Relaxed surfaces of Ge3Te6Bi2 (R-3m)

Miller indices refer to the conventional cell with roughly a = 4.3 Å, c = 61.8 Å. A slab's termination, or an adsorbate's site, needn't be the most stable one. Unless it was free, the lattice is the bulk crystal's, which may come from another functional.

A (0001) slab (2 Bi, 3 Ge and 6 Te atoms), relaxed in r2SCAN+rVV10 with the first 5 atoms held:
11
Lattice="4.2816 0 0 -2.1408 3.7079 0 0 0 32.3095" pbc="T T F"
Ge 0 0 12.777
Te 2.141 1.236 14.471
Ge 0 2.472 16.155
Te 0 0 17.838
Ge 2.141 1.236 19.532
Te 0 0 7.243
Bi 2.141 1.236 8.997
Te 0 2.472 11.132
Te 0 2.472 21.178
Bi 0 0 23.312
Te 2.141 1.236 25.067
